Relaxed crystal structures

Bi4Te5S (Cm), relaxed in rev-vdW-DF2:
{"group": "Cm", "cell": {"a": 20.551, "b": 4.361, "c": 7.538, "beta": 97.17}, "sites": [["Bi", "2a", 0, 0, 0], ["Bi", "2a", 0.2056, 0, 0.4118], ["Bi", "2a", 0.498, 0, 0.5216], ["Bi", "2a", 0.7006, 0, 0.9124], ["Te", "2a", 0.1018, 0, 0.7072], ["Te", "2a", 0.2889, 0, 0.101], ["Te", "2a", 0.5979, 0, 0.2116], ["Te", "2a", 0.79, 0, 0.6135], ["Te", "2a", 0.9144, 0, 0.3144], ["S", "2a", 0.4338, 0, 0.8206]]}

BiSbTe2S (R3m), relaxed in rev-vdW-DF2:
{"group": "R3m", "cell": {"a": 4.227, "c": 29.912}, "sites": [["Bi", "3a", 0, 0, 0], ["Sb", "3a", 0, 0, 0.2194], ["Te", "3a", 0, 0, 0.3943], ["Te", "3a", 0, 0, 0.8278], ["S", "3a", 0, 0, 0.6083]]}

Bi4Te3S3 (R3m), relaxed in rev-vdW-DF2:
{"group": "R3m", "cell": {"a": 4.213, "c": 59.101}, "sites": [["Bi", "3a", 0, 0, 0], ["Bi", "3a", 0, 0, 0.1005], ["Bi", "3a", 0, 0, 0.4937], ["Bi", "3a", 0, 0, 0.6065], ["Te", "3a", 0, 0, 0.1914], ["Te", "3a", 0, 0, 0.4032], ["Te", "3a", 0, 0, 0.9089], ["S", "3a", 0, 0, 0.3035], ["S", "3a", 0, 0, 0.6897], ["S", "3a", 0, 0, 0.7977]]}

Bi4Te3S3 (Cm), relaxed in rev-vdW-DF2:
{"group": "Cm", "cell": {"a": 20.041, "b": 4.214, "c": 7.286, "beta": 97.11}, "sites": [["Bi", "2a", 0, 0, 0], ["Bi", "2a", 0.1795, 0, 0.4007], ["Bi", "2a", 0.4996, 0, 0.5147], ["Bi", "2a", 0.6765, 0, 0.9005], ["S", "2a", 0.0893, 0, 0.7028], ["Te", "2a", 0.2693, 0, 0.0931], ["S", "2a", 0.587, 0, 0.2033], ["Te", "2a", 0.7703, 0, 0.6029], ["Te", "2a", 0.9087, 0, 0.3108], ["S", "2a", 0.4296, 0, 0.8152]]}

Bi3AsTe3S3 (R3m), relaxed in rev-vdW-DF2:
{"group": "R3m", "cell": {"a": 4.129, "c": 58.187}, "sites": [["Bi", "3a", 0, 0, 0], ["Bi", "3a", 0, 0, 0.1042], ["Bi", "3a", 0, 0, 0.4998], ["As", "3a", 0, 0, 0.6097], ["Te", "3a", 0, 0, 0.1987], ["Te", "3a", 0, 0, 0.4058], ["Te", "3a", 0, 0, 0.9162], ["S", "3a", 0, 0, 0.303], ["S", "3a", 0, 0, 0.6912], ["S", "3a", 0, 0, 0.8028]]}

Bi3AsTe3S3 (Cm), relaxed in rev-vdW-DF2:
{"group": "Cm", "cell": {"a": 19.86, "b": 4.106, "c": 7.181, "beta": 95.39}, "sites": [["As", "2a", 0.996, 0, 0.995], ["Bi", "2a", 0.1747, 0, 0.3708], ["Bi", "2a", 0.4996, 0, 0.5041], ["Bi", "2a", 0.6742, 0, 0.877], ["S", "2a", 0.0866, 0, 0.6796], ["Te", "2a", 0.2695, 0, 0.0611], ["S", "2a", 0.5804, 0, 0.1808], ["Te", "2a", 0.769, 0, 0.5692], ["Te", "2a", 0.9104, 0, 0.2735], ["S", "2a", 0.4359, 0, 0.838]]}

Bi3AsTe3S3 (P1), relaxed in rev-vdW-DF2:
{"group": "P1", "cell": {"a": 10.048, "b": 4.236, "c": 7.165, "alpha": 89.51, "beta": 96.37, "gamma": 78.34}, "sites": [["As", "1a", 0.992, 0.074, 0.995], ["Bi", "1a", 0.3477, 0.7914, 0.3708], ["Bi", "1a", 0.9922, 0.4651, 0.5072], ["Bi", "1a", 0.3468, 0.2865, 0.8716], ["S", "1a", 0.1717, 0.8801, 0.6727], ["Te", "1a", 0.5355, 0.6936, 0.0575], ["S", "1a", 0.1548, 0.3469, 0.1725], ["Te", "1a", 0.5363, 0.1808, 0.5652], ["Te", "1a", 0.8184, 0.0634, 0.27], ["S", "1a", 0.8568, 0.4963, 0.8216]]}
